Relaxed point defects in CsAlSi2Sb4Se12 (P-42c)

Each is one defect in a periodic cell, named by the atoms that it adds and removes. Nearby atoms may have rearranged, and its site needn't be the most stable one. Unless it was free, the lattice is the bulk crystal's, which may come from another functional.

One Se vacancy (Al4Cs4Sb16Se47Si8, charge +2), loosely relaxed in r2SCAN+rVV10:
79
Lattice="0 10.6828 -10.2766 10.6828 0 -10.2766 -10.6828 0 -10.2766" pbc="T T T"
Se 1.857 9.634 -27.262
Al 0.051 10.643 -26.047
Sb 2.387 7.898 -25.443
Se -1.074 9.127 -24.602
Se 4.264 9.465 -24.577
Cs -0.103 5.402 -23.099
Si -5.321 8.05 -23.1
Si 5.31 8.068 -23.086
Se 3.855 6.612 -22.114
Se 1.007 9.041 -22.057
Se -4.245 9.455 -21.66
Se 6.374 9.428 -21.573
Sb -2.37 7.889 -20.739
Sb 2.791 8.265 -20.391
Al -0.538 0.465 -19.675
Sb -7.151 7.894 -19.654
Se 1.22 6.349 -19.576
Se -1.497 4.479 -19.394
Se 4.016 3.792 -19.178
Se -1.595 9.731 -19.165
Se 6.582 6.676 -19.137
Se 9.496 8.952 -19.129
Se -4.068 7.157 -18.849
Si 2.634 5.281 -18.138
Cs 5.119 10.522 -17.976
Si -2.716 5.6 -17.828
Se -1.628 0.94 -17.28
Se 4.02 6.76 -17.056
Se 6.599 3.764 -16.986
Se -6.62 6.674 -16.88
Se -4.087 4.132 -16.755
Se 1.243 4.202 -16.683
Se 1.511 9.587 -16.67
Se 9.317 6.277 -16.53
Se -1.229 6.617 -16.436
Sb 2.915 2.438 -15.762
Sb 7.738 8.213 -15.825
Sb -2.243 2.861 -15.456
Sb -2.732 8.497 -15.383
Sb 2.403 7.69 -15.211
Sb 8.248 2.953 -15.128
Al 0.047 10.68 -15.101
Se -4.112 1.268 -14.525
Se 0.999 1.57 -14.284
Se 4.222 9.346 -14.317
Se 6.367 1.381 -14.233
Se -6.705 4.064 -14.018
Se 3.732 4.129 -13.928
Se -3.907 6.71 -13.897
Se 6.82 6.664 -13.897
Se -0.908 9.048 -13.645
Si -5.152 2.713 -13.049
Cs 0.015 5.182 -12.919
Si 5.234 2.796 -12.848
Se -3.686 4.101 -11.999
Se -1.007 1.616 -11.798
Se 6.618 4.264 -11.767
Se 3.8 6.759 -11.674
Se -6.191 1.32 -11.556
Se 4.236 1.344 -11.4
Se 9.166 1.57 -11.213
Sb -8.219 2.749 -10.76
Sb -2.479 7.671 -10.667
Al 0.017 0.011 -10.358
Sb 2.357 2.869 -10.445
Sb -2.818 2.411 -10.187
Sb 7.36 2.731 -9.812
Se -8.849 0.558 -9.505
Se -1.231 4.257 -9.225
Se 1.439 6.378 -9.103
Se 1.618 0.994 -8.889
Se 4.042 3.703 -8.607
Si -2.708 5.239 -7.784
Cs -5.086 0.251 -7.618
Si 2.629 5.154 -7.587
Se -1.504 1.067 -6.315
Se 1.212 4.159 -6.128
Sb 2.808 2.278 -5.243
Se 1.064 1.667 -3.454

One Se vacancy (Al4Cs4Sb16Se47Si8, charge -2), loosely relaxed in r2SCAN+rVV10:
79
Lattice="0 10.6828 -10.2766 10.6828 0 -10.2766 -10.6828 0 -10.2766" pbc="T T T"
Se 1.599 9.392 -27.112
Al 0.114 10.519 -25.595
Sb 2.485 7.7 -25.418
Se 4.299 9.364 -24.56
Se -1.033 8.887 -24.262
Cs -0.031 5.333 -23.181
Se 3.99 6.545 -22.017
Se 0.999 8.776 -21.692
Se -4.288 9.403 -21.676
Se 6.491 9.382 -21.699
Sb 2.298 2.881 -20.87
Sb -2.33 7.853 -20.849
Al 0.046 10.636 -20.54
Sb -7.8 8.309 -20.315
Sb -2.762 2.552 -20.238
Sb 2.964 8.014 -20.114
Se -0.986 4.421 -19.5
Se 1.638 1.016 -19.214
Se -1.731 9.717 -19.192
Se 3.588 4.182 -19.086
Se -3.939 6.741 -19.073
Se 6.538 6.818 -19.062
Se 9.068 9.534 -19.137
Si 2.008 5.882 -18.432
Cs 5.251 10.517 -18.066
Si -7.917 5.319 -17.992
Si 7.879 5.318 -18.007
Si -2.395 5.455 -18.008
Se 6.443 3.888 -16.958
Se 3.782 6.718 -16.989
Se -3.717 3.968 -16.885
Se -6.513 6.761 -16.924
Se 1.54 9.623 -16.813
Se -1.474 0.967 -16.714
Se -1.117 6.709 -16.603
Se 9.301 6.341 -16.537
Se 0.981 4.206 -16.19
Sb 7.803 8.3 -15.661
Sb -2.92 8.371 -15.712
Sb 2.695 2.48 -15.645
Sb 8.184 2.969 -15.219
Sb 2.319 7.785 -15.18
Sb -2.107 2.86 -15.119
Se -4.209 1.347 -14.37
Se 6.406 1.307 -14.298
Se 4.235 9.4 -14.348
Se -3.814 6.63 -13.97
Se 6.742 6.627 -13.953
Se -1.2 9.24 -14.023
Se -6.787 4.056 -13.946
Se 1.349 1.186 -13.83
Se 3.846 4.044 -13.828
Si -5.286 2.698 -12.883
Si 5.313 8.036 -12.874
Si 5.364 2.699 -12.811
Cs 0.041 5.344 -12.789
Si -5.297 7.967 -12.836
Se -3.813 4.076 -11.807
Se 6.846 4.116 -11.766
Se 3.892 6.628 -11.769
Se 9.538 1.55 -11.667
Se -1.003 1.627 -11.674
Se 1.049 9.005 -11.69
Se -6.365 1.371 -11.352
Se 4.369 1.281 -11.325
Sb 2.455 2.872 -10.534
Sb -2.4 7.738 -10.514
Al -0.022 10.632 -10.278
Sb -2.88 2.346 -10.074
Se 1.352 6.357 -9.182
Se -1.354 4.269 -9.148
Se 1.643 1.098 -8.886
Se 4.143 3.841 -8.757
Cs -5.429 0.124 -7.64
Se -1.62 1.218 -6.588
Se 1.347 4.262 -6.269
Sb 2.917 2.355 -5.4
Al -0.047 0.086 -5.164
Se 1.06 1.683 -3.762

One Se vacancy (Al4Cs4Sb16Se47Si8, charge +3, atomic moments summing to 0.6 μB), relaxed in r2SCAN+rVV10:
79
Lattice="0 10.6828 -10.2766 10.6828 0 -10.2766 -10.6828 0 -10.2766" pbc="T T T"
Se 1.857 9.584 -27.268
Al 0.066 10.6 -26.046
Sb 2.411 7.887 -25.416
Se -1.09 9.125 -24.584
Se 4.282 9.475 -24.581
Cs -0.132 5.416 -23.093
Si -5.335 8.032 -23.087
Si 5.304 8.104 -23.055
Se 3.872 6.63 -22.089
Se 1.008 9.036 -22.063
Se -4.265 9.436 -21.642
Se 6.387 9.48 -21.557
Sb -2.374 7.888 -20.723
Sb 2.772 8.274 -20.376
Al -0.532 0.527 -19.632
Se 1.204 6.349 -19.58
Sb -7.099 7.872 -19.648
Se -1.509 4.454 -19.359
Se 4.026 3.815 -19.202
Se 6.582 6.713 -19.151
Se 9.663 8.889 -19.247
Se -1.598 9.75 -19.175
Se -4.055 7.169 -18.808
Si 2.634 5.292 -18.15
Cs 5.041 10.532 -17.958
Si -2.712 5.593 -17.8
Se -1.63 0.825 -17.322
Se 4.02 6.766 -17.066
Se 6.615 3.79 -17.008
Se -6.619 6.654 -16.857
Se -4.105 4.131 -16.719
Se 1.256 4.186 -16.704
Se 1.505 9.591 -16.665
Se 9.32 6.332 -16.56
Se -1.221 6.598 -16.406
Sb 2.936 2.434 -15.781
Sb 7.702 8.219 -15.791
Sb -2.303 2.78 -15.477
Sb -2.698 8.501 -15.355
Sb 2.393 7.679 -15.219
Sb 8.255 2.966 -15.137
Se -4.181 1.213 -14.554
Se 1.011 1.553 -14.32
Se 4.188 9.332 -14.282
Se 6.378 1.395 -14.238
Se -6.715 4.072 -14.019
Se 3.734 4.13 -13.944
Se 6.814 6.651 -13.887
Se -3.872 6.742 -13.817
Se -0.869 9.036 -13.624
Si -5.181 2.687 -13.071
Cs 0.055 5.149 -12.956
Si 5.232 2.803 -12.852
Se -3.664 4.064 -12.078
Se -0.98 1.62 -11.825
Se 6.616 4.266 -11.76
Se 3.804 6.726 -11.655
Se -6.208 1.316 -11.554
Se 4.23 1.351 -11.405
Se 9.144 1.552 -11.194
Sb -8.217 2.779 -10.778
Sb -2.511 7.679 -10.726
Sb 2.345 2.874 -10.45
Al 0.023 0.011 -10.373
Sb -2.793 2.415 -10.222
Sb 7.334 2.727 -9.804
Se -8.84 0.627 -9.427
Se -1.232 4.295 -9.268
Se 1.451 6.393 -9.112
Se 1.601 1.009 -8.887
Se 4.029 3.732 -8.611
Si -2.696 5.263 -7.807
Cs -5.055 0.26 -7.624
Si 2.609 5.157 -7.569
Se -1.504 1.058 -6.303
Se 1.178 4.171 -6.125
Sb 2.778 2.293 -5.241
Al 0.057 0.003 -4.808
Se 1.049 1.685 -3.439

One Se vacancy (Al4Cs4Sb16Se47Si8, charge +1, atomic moments summing to 0.5 μB), loosely relaxed in r2SCAN+rVV10:
79
Lattice="0 10.6828 -10.2766 10.6828 0 -10.2766 -10.6828 0 -10.2766" pbc="T T T"
Se 1.72 9.457 -27.187
Al 0.007 10.58 -25.96
Sb 2.437 7.773 -25.376
Se 4.314 9.418 -24.574
Se -1.186 9.137 -24.495
Cs -0.091 5.39 -23.105
Si 5.381 8.082 -23.054
Se 1.085 9.069 -22.059
Se 3.948 6.639 -22.032
Se -4.325 9.389 -21.695
Se 6.472 9.47 -21.577
Sb 2.441 2.868 -20.929
Sb -2.44 7.824 -20.785
Sb 2.837 8.311 -20.356
Sb -7.656 8.193 -20.2
Al -0.477 0.57 -19.543
Se 1.252 6.401 -19.539
Se -1.459 4.432 -19.403
Se 1.824 0.996 -19.248
Se 4.109 3.923 -19.212
Se -1.603 9.656 -19.217
Se 6.624 6.74 -19.125
Se 9.652 8.99 -19.117
Se -4.106 7.029 -18.917
Si 2.692 5.332 -18.12
Cs 5.122 10.622 -17.979
Si -7.951 5.274 -17.897
Si -2.715 5.566 -17.868
Cs -5.186 10.663 -17.929
Se -1.687 0.925 -17.174
Se 6.608 3.782 -16.987
Se 4.055 6.8 -17.015
Se -4.094 4.107 -16.772
Se -6.553 6.684 -16.769
Se 1.516 9.595 -16.756
Se 1.308 4.219 -16.686
Se 9.323 6.303 -16.503
Se -1.222 6.538 -16.44
Sb 2.903 2.354 -15.82
Sb 7.713 8.234 -15.822
Sb -2.299 2.859 -15.394
Sb -2.714 8.427 -15.41
Sb 8.271 2.926 -15.159
Sb 2.381 7.737 -15.227
Se -4.169 1.265 -14.455
Se 6.411 1.322 -14.27
Se 0.998 1.564 -14.291
Se 4.202 9.386 -14.343
Se 3.78 4.035 -14.011
Se 6.756 6.634 -13.977
Se -6.726 4.06 -13.937
Se -3.828 6.689 -13.818
Se -0.881 9.06 -13.719
Si -5.23 2.663 -12.949
Si 5.267 2.732 -12.884
Cs 0.044 5.163 -12.928
Si 5.295 8.003 -12.889
Se -3.774 4.055 -11.887
Se 6.703 4.199 -11.856
Se -1.045 1.607 -11.781
Se 3.789 6.622 -11.842
Se -6.31 1.292 -11.457
Se 4.234 1.333 -11.408
Se 9.253 1.502 -11.197
Sb -2.393 7.72 -10.626
Sb 2.379 2.918 -10.471
Al 0.02 0 -10.371
Sb -2.833 2.361 -10.118
Sb 7.41 2.694 -9.866
Se -1.254 4.239 -9.213
Se 1.391 6.344 -9.13
Se 1.593 1.058 -8.91
Se 4.08 3.764 -8.668
Si -2.692 5.267 -7.766
Se -1.543 1.049 -6.392
Se 1.271 4.231 -6.194
Sb 2.821 2.349 -5.273
Al 0.048 0.012 -4.931
Se 1.045 1.671 -3.538

One Se vacancy (Al4Cs4Sb16Se47Si8, charge -1, atomic moments summing to 0.5 μB), relaxed in r2SCAN+rVV10:
79
Lattice="0 10.6828 -10.2766 10.6828 0 -10.2766 -10.6828 0 -10.2766" pbc="T T T"
Se 1.637 9.539 -27.113
Sb 2.377 7.747 -25.441
Se 4.18 9.375 -24.493
Se -1 9.036 -24.321
Cs -0.033 5.308 -23.175
Si 5.282 7.964 -23.069
Si -5.324 8.058 -23.13
Se 3.909 6.504 -21.981
Se 0.989 8.756 -21.688
Se -4.244 9.436 -21.665
Se 6.405 9.365 -21.651
Sb 2.361 2.917 -20.856
Sb -2.367 7.821 -20.803
Al 0.021 10.574 -20.463
Sb -7.78 8.317 -20.297
Sb 2.89 7.983 -20.081
Se -1.167 4.401 -19.459
Se 1.64 1.101 -19.185
Se 9.075 9.586 -19.193
Se 3.86 4.086 -19.103
Se -4.055 6.787 -19.064
Se 6.622 6.8 -19.08
Se -1.706 9.614 -19.096
Si 2.381 5.688 -18.23
Cs 5.274 10.504 -18.053
Si -7.976 5.336 -17.994
Si -2.611 5.405 -17.984
Se -3.977 3.902 -16.939
Se 6.551 3.878 -16.945
Se -6.586 6.777 -16.898
Se 4.052 6.767 -16.925
Se -1.55 1.083 -16.824
Se 1.532 9.481 -16.826
Se 1.267 4.397 -16.489
Se 9.371 6.372 -16.531
Se -1.282 6.519 -16.504
Sb 2.868 2.536 -15.71
Sb 7.841 8.319 -15.677
Sb -2.957 8.331 -15.641
Al 0.072 0.004 -15.423
Al -0.027 10.66 -15.429
Sb -2.316 2.888 -15.182
Sb 8.243 2.918 -15.185
Sb 2.436 7.739 -15.164
Se -4.237 1.294 -14.365
Se 6.393 1.31 -14.292
Se 4.269 9.426 -14.316
Se 1.159 1.592 -14.015
Se -6.782 4.031 -13.97
Se -1.165 9.122 -13.989
Se 3.886 4.111 -13.87
Se -3.924 6.621 -13.918
Se 6.819 6.666 -13.922
Si -5.304 2.675 -12.881
Cs 0.044 5.321 -12.877
Si 5.348 2.714 -12.821
Se -3.816 4.039 -11.806
Se 6.824 4.114 -11.764
Se 9.587 1.629 -11.678
Se 3.938 6.645 -11.75
Se 1.119 9.079 -11.69
Se -1.033 1.512 -11.633
Se -6.384 1.343 -11.363
Se 4.311 1.304 -11.355
Sb -2.38 7.777 -10.565
Sb 2.384 2.858 -10.519
Al -10.668 0.009 -10.293
Sb -2.87 2.338 -10.046
Sb 7.875 2.497 -9.984
Se -1.296 4.243 -9.171
Se 1.316 6.406 -9.187
Se 1.663 1.043 -8.866
Se 4.078 3.866 -8.783
Cs -5.389 0.055 -7.652
Si -2.712 5.32 -7.731
Se -1.618 1.128 -6.543
Se 1.315 4.245 -6.265
Sb 2.91 2.344 -5.44
Se 1.104 1.588 -3.786

One Al vacancy (Al3Cs4Sb16Se48Si8, charge -3), relaxed in r2SCAN+rVV10:
79
Lattice="0 10.6828 -10.2766 10.6828 0 -10.2766 -10.6828 0 -10.2766" pbc="T T T"
Se 1.538 9.339 -27.205
Al -0.004 10.677 -25.922
Sb 2.352 7.718 -25.418
Se 4.237 9.355 -24.586
Se -1.179 9.146 -24.516
Si -5.247 7.957 -23.145
Si 5.363 8.013 -23.095
Cs -0.032 5.176 -23.039
Se 3.898 6.612 -22.036
Se 1.067 9.087 -22.046
Se -4.176 9.403 -21.711
Se 6.42 9.38 -21.615
Sb -2.371 7.776 -20.801
Sb 2.271 2.745 -20.572
Sb -7.88 8.361 -20.396
Sb 2.884 8.36 -20.374
Se -1.347 4.359 -19.487
Se 1.262 6.542 -19.446
Se 4.095 4.107 -19.165
Se 6.604 6.574 -19.152
Se -1.594 9.623 -19.18
Se -4.088 6.871 -19.041
Se 1.905 1.069 -18.797
Se 8.785 9.626 -18.814
Si -2.694 5.398 -17.988
Si 2.71 5.466 -18.031
Cs -5.354 10.623 -18.03
Se -1.553 1.333 -16.919
Se 6.602 3.765 -16.901
Se 4.096 6.91 -16.92
Se -4.072 3.984 -16.84
Se -6.613 6.691 -16.835
Se 1.583 9.577 -16.721
Se 1.328 4.387 -16.566
Se 9.359 6.296 -16.548
Se -1.298 6.487 -16.532
Sb 2.915 2.41 -15.934
Sb 7.765 8.268 -15.922
Sb -2.897 8.346 -15.63
Al 0.02 10.671 -15.268
Sb -2.355 2.966 -15.138
Sb 2.451 7.802 -15.078
Sb 8.241 2.875 -15.038
Se -4.235 1.326 -14.301
Se 6.312 1.292 -14.291
Se 4.356 9.398 -14.3
Se 1.177 1.532 -14.249
Se 3.768 4.062 -13.977
Se 6.895 6.621 -13.976
Se -6.795 4.051 -13.909
Se -3.884 6.627 -13.917
Se -1.102 9.03 -13.939
Si 5.226 2.733 -12.864
Si -5.354 2.671 -12.809
Cs 0.051 5.521 -12.753
Se -1.061 1.603 -11.765
Se -3.892 4.077 -11.751
Se 4.009 6.602 -11.761
Se 9.65 1.659 -11.68
Se 6.629 4.103 -11.743
Se 0.99 9.102 -11.564
Se 4.168 1.28 -11.432
Se -6.407 1.301 -11.331
Sb 2.365 2.906 -10.519
Al -0.001 0 -10.337
Sb -2.257 7.936 -10.298
Sb 7.869 2.328 -10.154
Sb -2.877 2.329 -10.09
Se -1.251 4.136 -9.154
Se 1.345 6.314 -9.198
Se 1.588 1.059 -8.901
Se 4.083 3.807 -8.758
Cs 5.372 0.059 -7.76
Si -2.701 5.21 -7.738
Si 2.689 5.274 -7.7
Se -1.576 1.089 -6.4
Se 1.296 4.178 -6.244
Sb 2.923 2.332 -5.357
Se 1.177 1.594 -3.649

One Al vacancy (Al3Cs4Sb16Se48Si8, charge -2, atomic moments summing to 0.6 μB), relaxed in r2SCAN+rVV10:
79
Lattice="0 10.6828 -10.2766 10.6828 0 -10.2766 -10.6828 0 -10.2766" pbc="T T T"
Se 1.782 9.692 -27.173
Sb 2.388 7.884 -25.453
Se -1.159 9.134 -24.647
Se 4.357 9.361 -24.549
Cs -0.039 5.444 -23.126
Se 3.93 6.583 -22.056
Se 1.055 9.044 -22.001
Se -4.297 9.43 -21.674
Se 6.469 9.328 -21.548
Sb 2.352 2.837 -20.907
Sb -2.431 7.837 -20.819
Al -0.009 10.654 -20.572
Sb 2.891 8.286 -20.364
Sb -7.811 8.372 -20.247
Se -1.335 4.393 -19.584
Se 1.443 0.991 -19.491
Se 1.319 6.394 -19.505
Se 4.049 3.791 -19.094
Se 6.584 6.464 -19.11
Se -1.629 9.629 -19.148
Se -4.099 6.895 -19.033
Se 8.764 9.538 -18.656
Si 2.728 5.31 -18.051
Si -2.684 5.403 -18.046
Si -8.042 5.347 -17.931
Se -1.42 1.402 -16.999
Se -4.058 3.952 -16.951
Se 4.116 6.785 -16.992
Se 6.599 3.641 -16.846
Se -6.611 6.753 -16.836
Se 1.591 9.534 -16.799
Se 1.304 4.285 -16.589
Se -1.256 6.43 -16.57
Se 9.317 6.234 -16.522
Sb 7.761 8.269 -16.054
Sb 2.909 2.422 -15.702
Al 0.025 0.082 -15.63
Sb -2.724 8.334 -15.535
Sb -2.342 2.987 -15.222
Sb 2.458 7.731 -15.189
Al 0.128 10.611 -15.233
Sb 8.274 2.823 -14.824
Se -4.185 1.297 -14.402
Se 4.304 9.388 -14.386
Se 6.249 1.307 -14.179
Se 1.092 1.593 -14.096
Se -6.688 4.074 -13.992
Se 3.733 4.117 -13.884
Se -3.774 6.604 -13.863
Se 6.85 6.668 -13.917
Se -0.862 8.91 -13.851
Si -5.27 2.659 -12.908
Si 5.372 7.999 -12.896
Si 5.175 2.75 -12.775
Cs -0.015 5.33 -12.76
Si -5.243 7.975 -12.788
Se 9.512 1.862 -12.062
Se -3.818 4.033 -11.803
Se 3.804 6.713 -11.811
Se -1.096 1.526 -11.742
Se 6.529 4.176 -11.673
Se -6.356 1.29 -11.453
Se 4.091 1.3 -11.374
Se 1.041 9.535 -11.206
Sb 2.281 2.914 -10.455
Sb 7.876 2.39 -10.263
Sb -2.294 7.838 -10.182
Sb -2.909 2.271 -10.083
Se -1.266 4.027 -9.089
Se 1.274 6.435 -9.114
Se 1.559 1.051 -8.849
Se 4.005 3.873 -8.733
Cs 5.293 0.12 -7.783
Cs -5.285 0.012 -7.655
Si -2.736 5.074 -7.665
Se -1.593 1.015 -6.204
Se 1.286 4.236 -6.179
Sb 2.962 2.372 -5.413
Se 1.316 1.539 -3.653

One Si vacancy (Al4Cs4Sb16Se48Si7, charge -4), loosely relaxed in r2SCAN+rVV10:
79
Lattice="0 10.6828 -10.2766 10.6828 0 -10.2766 -10.6828 0 -10.2766" pbc="T T T"
Se 1.577 9.535 -27.093
Al -0.014 10.645 -25.656
Sb 2.382 7.773 -25.443
Se 4.211 9.401 -24.539
Se -1.065 9.003 -24.262
Cs 0.134 5.151 -23.147
Si 5.227 7.989 -23.047
Si -5.245 8.078 -22.983
Se 3.738 6.629 -21.999
Se 1.201 9.461 -22.014
Se 6.363 9.366 -21.618
Se -4.158 9.356 -21.482
Sb -1.895 7.785 -20.775
Sb 2.678 3.01 -20.543
Sb -7.777 8.328 -20.319
Sb 2.493 8.153 -20.152
Se 0.701 6.406 -19.816
Se -1.181 3.955 -19.271
Se 1.608 1.056 -19.167
Se -3.725 6.725 -19.156
Se 6.628 6.794 -19.171
Se 9.128 9.542 -19.248
Se -1.533 9.751 -19.164
Se 4.423 3.468 -18.858
Si -7.972 5.367 -18.003
Cs 5.245 10.513 -17.967
Si -2.535 5.228 -17.945
Si 7.957 5.403 -17.949
Se 4.271 7.105 -17.227
Se -4.036 3.872 -16.883
Se -6.584 6.833 -16.945
Se -1.706 0.933 -16.79
Se 1.582 9.568 -16.803
Se 6.564 4.096 -16.705
Se 1.358 4.577 -16.558
Se 9.371 6.52 -16.552
Se -1.289 6.345 -16.367
Sb 2.723 2.654 -15.876
Sb -2.978 8.22 -15.683
Sb 7.7 8.304 -15.579
Al -0.06 10.624 -15.459
Sb 2.677 7.602 -15.423
Sb -2.343 2.814 -15.153
Sb 8.286 2.938 -15.124
Se -4.277 1.24 -14.364
Se 6.391 1.34 -14.299
Se 4.336 9.383 -14.19
Se 1.026 1.64 -14.088
Se -6.82 4.007 -14.001
Se -1.196 9.056 -14.039
Se 3.875 4.109 -13.895
Se -3.998 6.607 -13.872
Se 6.879 6.631 -13.758
Cs 0.227 5.324 -13.042
Si -5.413 2.573 -12.896
Si 5.311 2.727 -12.834
Se -4.007 4.033 -11.843
Se 9.546 1.585 -11.704
Se -1.148 1.808 -11.655
Se 6.796 4.05 -11.687
Se 3.963 6.625 -11.678
Se 1.156 9.09 -11.745
Se -6.544 1.173 -11.549
Se 4.238 1.317 -11.385
Sb 2.416 2.984 -10.55
Sb -2.366 7.762 -10.626
Al 0.005 0.22 -10.303
Sb 7.766 2.288 -9.991
Sb -3.08 2.41 -10.017
Se 1.3 6.406 -9.189
Se -1.412 4.227 -9.114
Se 1.583 1.291 -8.84
Se 4.116 3.928 -8.776
Cs -5.454 0.027 -7.692
Se -1.69 1.127 -6.524
Se 1.312 4.305 -6.262
Sb 2.849 2.328 -5.442
Se 1.024 1.596 -3.808
Al 0.051 0.013 -0.064

One Si vacancy (Al4Cs4Sb16Se48Si7, charge -3, atomic moments summing to 0.6 μB), loosely relaxed in r2SCAN+rVV10:
79
Lattice="0 10.6828 -10.2766 10.6828 0 -10.2766 -10.6828 0 -10.2766" pbc="T T T"
Se 1.623 9.584 -27.064
Sb -2.854 8.358 -25.824
Sb 2.411 7.79 -25.431
Se 4.276 9.395 -24.56
Se -0.955 9.033 -24.219
Cs 0.161 5.088 -23.193
Si 5.259 7.979 -23.051
Si -5.247 8.066 -23.06
Se 3.731 6.628 -22.044
Se 1.312 9.594 -22.04
Se -4.198 9.385 -21.569
Se 6.335 9.357 -21.575
Sb -1.942 7.811 -20.851
Sb 2.708 2.986 -20.537
Sb -7.772 8.328 -20.338
Sb 2.483 8.165 -20.227
Se 0.666 6.444 -19.918
Se -1.159 3.972 -19.292
Se 1.624 1.05 -19.155
Se -3.724 6.749 -19.186
Se 9.106 9.568 -19.182
Se -1.543 9.774 -19.244
Se 4.519 3.373 -18.878
Se 6.49 6.907 -18.882
Si -2.52 5.249 -17.984
Si -7.972 5.391 -18.009
Cs 5.217 10.477 -17.982
Cs -5.391 10.619 -17.996
Si 7.878 5.415 -17.833
Se 3.726 6.473 -17.088
Se -4.031 3.906 -16.914
Se -6.578 6.848 -16.949
Se 1.588 9.534 -16.862
Se -1.669 0.978 -16.76
Se 6.562 4.029 -16.606
Se 1.582 4.548 -16.632
Se 9.398 6.49 -16.506
Se -1.24 6.345 -16.423
Sb 2.895 2.57 -15.798
Sb -2.935 8.194 -15.684
Al -0.043 10.618 -15.499
Al 0.036 0.021 -15.361
Sb 2.478 7.679 -15.27
Sb -2.38 2.853 -15.151
Sb 8.332 2.872 -15.086
Se -4.309 1.262 -14.4
Se 4.371 9.326 -14.385
Se 6.428 1.292 -14.243
Se 1.042 1.771 -14.116
Se -1.155 9.052 -14.057
Se -6.844 4.024 -14.035
Se 3.934 4.095 -13.864
Se -3.935 6.6 -13.847
Se 6.912 6.648 -13.802
Si -5.454 2.585 -12.928
Cs 0.113 5.357 -12.947
Si 5.364 2.707 -12.794
Se -4.063 4.043 -11.855
Se 3.936 6.648 -11.76
Se 9.561 1.56 -11.694
Se -1.15 1.885 -11.658
Se 6.847 4.06 -11.695
Se 1.119 9.074 -11.724
Se -6.58 1.157 -11.606
Se 4.274 1.329 -11.334
Sb 2.432 3.007 -10.548
Sb -2.488 7.73 -10.441
Al -10.642 -0.001 -10.307
Al 0.008 0.279 -10.333
Sb 7.787 2.289 -9.991
Sb -3.137 2.429 -10.028
Se 1.3 6.43 -9.197
Se -1.547 4.318 -9.11
Se 1.537 1.359 -8.826
Se 4.125 3.963 -8.787
Se -1.7 1.094 -6.544
Se 1.3 4.325 -6.286
Sb 2.843 2.352 -5.49
Se 1.051 1.568 -3.843

One Sb vacancy (Al4Cs4Sb15Se48Si8, charge -3), relaxed in r2SCAN+rVV10:
79
Lattice="0 10.6828 -10.2766 10.6828 0 -10.2766 -10.6828 0 -10.2766" pbc="T T T"
Se 1.593 9.563 -27.053
Al -0.005 10.601 -25.609
Sb 2.508 7.839 -25.335
Se 4.47 9.437 -24.759
Se -1.158 8.965 -24.315
Si -5.259 8.041 -23.118
Cs 0.195 5.44 -23.018
Se 3.829 6.814 -22.185
Se 6.532 9.391 -21.802
Se 0.592 8.912 -21.721
Se -4.128 9.41 -21.705
Sb -1.993 7.975 -20.841
Sb 2.4 3.054 -20.679
Al -0.01 0.031 -20.553
Sb -7.764 8.316 -20.297
Se -1.271 4.172 -19.466
Se 1.401 6.025 -19.544
Se 1.573 1.132 -19.154
Se 9.05 9.598 -19.173
Se -3.953 6.822 -19.058
Se 6.561 6.765 -19.141
Se -1.794 9.828 -19.076
Se 4.119 3.676 -18.834
Cs 4.928 10.152 -18.395
Si -7.982 5.359 -17.972
Si -2.629 5.353 -18.041
Si 7.978 5.388 -18.005
Cs -5.343 10.66 -18.012
Si 2.622 5.189 -17.941
Se -4.02 3.905 -16.92
Se -6.591 6.813 -16.91
Se 1.579 9.533 -16.867
Se 6.641 3.952 -16.83
Se 4.007 6.678 -16.841
Se -1.586 1.067 -16.73
Se -1.165 6.388 -16.601
Se 9.375 6.5 -16.601
Se 1.292 4.094 -16.388
Sb -2.787 8.26 -15.793
Sb 7.719 8.324 -15.751
Sb 2.894 2.248 -15.543
Sb 2.376 7.788 -15.16
Sb -2.41 2.897 -15.148
Sb 8.36 2.999 -15.094
Se -4.349 1.365 -14.311
Se 6.498 1.354 -14.278
Se 4.285 9.391 -14.321
Se -1.048 9.089 -14.085
Se -3.782 6.63 -14.03
Se 6.788 6.618 -13.967
Se 1.13 1.434 -13.868
Se 3.881 4.022 -13.88
Se -6.881 4.124 -13.905
Cs -0.051 5.33 -12.876
Si -5.315 7.957 -12.927
Si -5.421 2.74 -12.821
Si 5.369 2.69 -12.8
Se -4.005 4.176 -11.756
Se 3.941 6.659 -11.764
Se 9.546 1.605 -11.676
Se -1.209 1.718 -11.686
Se 6.766 4.09 -11.682
Se 1.102 9.08 -11.657
Se -6.433 1.329 -11.366
Se 4.256 1.27 -11.394
Sb 2.407 2.93 -10.562
Sb -2.385 7.788 -10.56
Al -0.12 0.084 -10.267
Sb -3.009 2.468 -10.052
Sb 7.74 2.346 -9.979
Se -1.339 4.291 -9.181
Se 1.322 6.415 -9.195
Se 1.56 1.178 -8.934
Se 4.076 3.898 -8.778
Se -1.523 1.252 -6.5
Se 1.304 4.284 -6.249
Sb 2.938 2.397 -5.399
Al 0.05 0.026 -5.16
Se 1.168 1.584 -3.735
